Relaxed structures from a DFT study of Mo at the coincidence interface of Ru(0001) with two sheets of graphene

They can include metastable forms and reference structures, such as a clean host or a free molecule. Learned potentials proposed many of the starting structures, and made any amorphous part.

A slab (C64MoRu91), relaxed in r2SCAN+rVV10 with the first 45 atoms held:
156
Lattice="9.4387 2.3355 0 -6.7419 7.0064 0 0 0 32.23" pbc="T T F"
C 0.99 0.979 9.718
C 2.339 0.591 9.763
C 3.349 1.564 9.815
C 0.652 2.34 9.763
C 9.419 2.34 9.763
C -0.696 2.728 9.815
C 8.071 2.727 9.815
C 3.01 2.925 9.8
C 1.661 3.314 9.815
C 5.372 3.507 9.839
C 4.023 3.898 9.829
C 7.733 4.089 9.8
C 6.385 4.48 9.829
C 3.686 5.261 9.839
C 6.048 5.844 9.839
C -4.065 6.236 9.815
C 4.7 6.234 9.829
C 4.363 7.597 9.8
C 3.015 7.985 9.815
C 4.696 1.176 9.93
C 7.061 1.758 9.931
C 5.709 2.147 9.916
C -1.033 4.089 9.93
C -2.381 4.481 9.916
C 1.326 4.673 9.931
C 2.339 5.649 9.916
C -2.72 5.847 9.931
C 2.005 7.013 9.93
C -0.021 5.062 10.002
C -1.71 6.819 10.002
C 0.657 7.403 10.002
C -0.358 6.428 10.066
Ru -0.355 1.76 13.117
Ru 2.34 1.753 13.117
Ru 5.035 1.762 13.11
Ru -1.71 4.089 13.11
Ru 1.001 4.087 13.111
Ru 3.694 4.088 13.114
Ru 6.385 4.1 13.114
Ru -5.756 6.429 13.117
Ru -3.065 6.421 13.111
Ru -0.358 6.428 13.096
Ru 2.343 6.426 13.11
Ru 5.028 6.424 13.114
Ru 0.99 8.775 13.111
Mo 0.67 7.408 4.907
C 0.028 0.047 6.494
C 2.371 0.617 6.481
C 4.709 1.205 6.531
C -0.32 1.396 6.483
C -1.678 1.787 6.492
C 2.034 1.978 6.479
C 0.688 2.367 6.481
C 4.388 2.56 6.507
C 3.044 2.95 6.491
C -2.013 3.146 6.494
C 6.748 3.167 6.51
C -3.359 3.535 6.492
C 5.407 3.54 6.503
C 0.353 3.725 6.512
C -1.005 4.117 6.52
C 2.707 4.308 6.508
C 1.366 4.681 6.533
C -3.696 4.895 6.495
C 5.069 4.899 6.491
C -5.041 5.282 6.493
C 3.725 5.288 6.504
C -1.353 5.466 6.546
C -2.687 5.865 6.52
C 3.404 6.643 6.512
C -5.38 6.654 6.484
C -3.026 7.237 6.512
C 7.088 1.794 6.575
C 1.026 6.054 6.601
C -0.333 6.447 6.609
C 2.045 7.035 6.579
C -0.673 7.82 6.599
C 1.706 8.409 6.568
Ru -1.706 2.537 15.158
Ru 0.993 2.536 15.156
Ru 3.69 2.534 15.158
Ru 6.384 2.536 15.156
Ru 9.079 2.535 15.156
Ru -3.055 4.869 15.156
Ru -0.357 4.872 15.151
Ru 2.341 4.87 15.156
Ru 5.036 4.87 15.162
Ru -4.402 7.203 15.156
Ru -1.704 7.204 15.151
Ru 0.989 7.205 15.151
Ru 3.686 7.204 15.158
Ru -0.358 1.757 17.288
Ru 2.339 1.756 17.288
Ru 5.036 1.754 17.287
Ru -1.706 4.093 17.287
Ru 0.989 4.093 17.287
Ru 3.686 4.091 17.29
Ru 6.384 4.091 17.29
Ru -5.752 6.427 17.288
Ru -3.054 6.427 17.287
Ru -0.358 6.427 17.284
Ru 2.337 6.427 17.287
Ru 5.035 6.428 17.29
Ru 0.989 8.761 17.287
Ru -1.707 2.534 19.422
Ru 0.99 2.534 19.421
Ru 3.687 2.533 19.422
Ru 6.384 2.533 19.422
Ru 9.08 2.533 19.421
Ru -3.055 4.869 19.422
Ru -0.358 4.869 19.422
Ru 2.338 4.869 19.422
Ru 5.035 4.869 19.423
Ru -4.403 7.204 19.421
Ru -1.706 7.204 19.422
Ru 0.99 7.204 19.422
Ru 3.686 7.204 19.422
Ru -0.358 1.756 21.558
Ru 2.338 1.756 21.558
Ru 5.035 1.756 21.559
Ru -1.706 4.092 21.559
Ru 0.99 4.091 21.559
Ru 3.687 4.091 21.559
Ru 6.384 4.092 21.559
Ru -5.752 6.427 21.558
Ru -3.055 6.427 21.559
Ru -0.358 6.427 21.558
Ru 2.338 6.427 21.559
Ru 5.035 6.427 21.559
Ru 0.99 8.763 21.559
Ru -1.705 2.535 23.689
Ru 0.991 2.535 23.689
Ru 3.688 2.535 23.689
Ru 6.385 2.534 23.689
Ru 9.082 2.535 23.689
Ru -3.054 4.87 23.689
Ru -0.357 4.87 23.689
Ru 2.34 4.87 23.689
Ru 5.036 4.87 23.689
Ru -4.402 7.205 23.689
Ru -1.705 7.205 23.689
Ru 0.991 7.206 23.689
Ru 3.688 7.206 23.689
Ru -0.358 1.757 25.733
Ru 2.339 1.757 25.733
Ru 5.036 1.757 25.733
Ru -1.706 4.093 25.733
Ru 0.991 4.093 25.733
Ru 3.688 4.093 25.733
Ru 6.384 4.093 25.733
Ru -5.751 6.428 25.733
Ru -3.054 6.428 25.733
Ru -0.358 6.428 25.733
Ru 2.339 6.428 25.733
Ru 5.036 6.428 25.733
Ru 0.991 8.764 25.733
